Relaxed structures from a DFT study of the aqueous oxidation of the Ge-Si bond of Ge(SiH3)3-SiH3 (a cluster model of SiGe) by H2O2; 3 further explicit waters

They can include metastable forms and fragments. Learned potentials proposed many of the starting structures.

The reactants' complex (1 Ge, 20 H, 5 O and 4 Si atoms, singlet), relaxed in B3LYP-D4 in a continuum of water:
30
pbc="F F F"
Si 2.28 1.557 1.577
Ge 1.112 1.612 -0.51
Si 1.049 -0.607 -1.397
Si 2.334 2.996 -2.032
Si -1.042 2.587 -0.162
O -2.446 -0.687 -0.922
O -3.255 -0.621 0.271
O -1.356 -0.844 2.167
O -1.848 -3.317 -0.934
O -0.43 -3.37 1.461
H 2.445 2.927 2.129
H 3.625 0.947 1.413
H 1.511 0.744 2.558
H 0.121 -0.702 -2.551
H 2.416 -0.96 -1.869
H 0.653 -1.587 -0.359
H 2.432 4.384 -1.509
H 1.66 3.04 -3.356
H 3.71 2.465 -2.224
H -0.865 4.036 0.127
H -1.734 1.965 0.994
H -1.892 2.452 -1.372
H -2.251 -1.662 -0.993
H -2.569 -0.635 0.995
H -0.633 -0.203 2.079
H -0.952 -1.718 1.961
H -1.364 -3.424 -0.083
H -2.628 -3.888 -0.855
H 0.525 -3.416 1.291
H -0.607 -4.071 2.108

The products' complex (1 Ge, 20 H, 5 O and 4 Si atoms, singlet), relaxed in B3LYP-D4 in a continuum of water:
30
pbc="F F F"
Si 0.87 0.081 1.883
Ge -1.124 -0.865 0.937
Si -0.786 -2.91 -0.275
Si -2.933 -0.967 2.52
Si -3.115 0.731 -0.992
O -1.634 0.354 -0.373
O 2.197 2.95 -0.514
O 2.505 -0.68 -1.966
O 0.528 1.268 -1.845
O 4.189 1.063 -0.656
H 1.062 -0.506 3.234
H 0.701 1.552 2
H 2.052 -0.222 1.044
H -0.452 -4 0.677
H 0.332 -2.738 -1.237
H -2.024 -3.26 -1.016
H -3.158 0.367 3.131
H -2.556 -1.939 3.578
H -4.179 -1.421 1.853
H -2.933 1.855 -1.94
H -3.707 -0.431 -1.703
H -4.042 1.135 0.097
H 1.15 0.506 -1.911
H 1.881 3.084 0.392
H 2.3 -1.412 -1.364
H 1.506 2.384 -0.95
H -0.24 0.935 -1.33
H 3.173 -0.131 -1.487
H 3.539 1.805 -0.569
H 4.899 1.412 -1.217

An intermediate (1 Ge, 20 H, 5 O and 4 Si atoms, singlet), relaxed in B3LYP-D4 in a continuum of water:
30
pbc="F F F"
Si -1.645 -1.394 2.061
Ge -0.375 0.596 1.679
Si 1.902 0.077 2.177
Si -1.123 2.148 3.341
Si -0.928 1.428 -0.508
O 1.956 1.056 -0.911
O 0.686 0.482 -1.304
O 0.692 0.095 -3.894
O 0.847 -2.141 -1.118
O 0.463 -2.365 -3.567
H -1.467 -1.924 3.44
H -3.098 -1.144 1.854
H -1.239 -2.47 1.112
H 2.769 1.283 2.108
H 1.991 -0.443 3.572
H 2.46 -0.969 1.284
H -0.496 3.484 3.143
H -2.599 2.33 3.279
H -0.782 1.692 4.717
H -1.585 0.501 -1.482
H -0.231 2.674 -0.958
H -2.22 2.119 -0.034
H 1.822 2.008 -1.083
H -0.079 0.529 -4.291
H 0.68 0.346 -2.913
H -0.433 -2.683 -3.779
H 0.793 -1.136 -1.071
H 0.147 -2.474 -0.536
H 0.578 -2.376 -2.509
H 0.512 -1.328 -3.809
